Relaxed surfaces of YNbO4 (C2/c)

Miller indices refer to the conventional cell with roughly a = 7.0 Å, b = 10.9 Å, c = 5.0 Å, beta = 131.3°. A slab's termination, or an adsorbate's site, needn't be the most stable one. Unless it was free, the lattice is the bulk crystal's, which may come from another functional.

A (010) slab (4 Nb, 16 O and 4 Y atoms), relaxed in r2SCAN:
24
Lattice="5.0935 0 0 -0.3705 5.2798 0 0 0 25.4143" pbc="T T F"
O 4.841 1.09 7.661
O 2.428 4.189 7.661
Y 1.088 2.64 8.634
Nb 3.82 0 8.706
O 2.587 1.259 9.528
O 4.683 4.021 9.528
O 0.105 1.332 10.354
O 2.071 3.948 10.354
Nb 1.273 0 11.111
Y 3.635 2.64 11.381
O 2.487 0.845 12.23
O -0.311 4.435 12.23
O -0.125 1.795 13.184
O 2.302 3.484 13.184
Y 3.82 0 14.034
Nb 1.088 2.64 14.304
O 2.257 1.308 15.06
O -0.08 3.972 15.06
O 4.868 1.381 15.886
O 2.401 3.899 15.886
Nb 3.635 2.64 16.709
Y 1.273 0 16.781
O 2.614 1.55 17.753
O 4.656 3.73 17.753
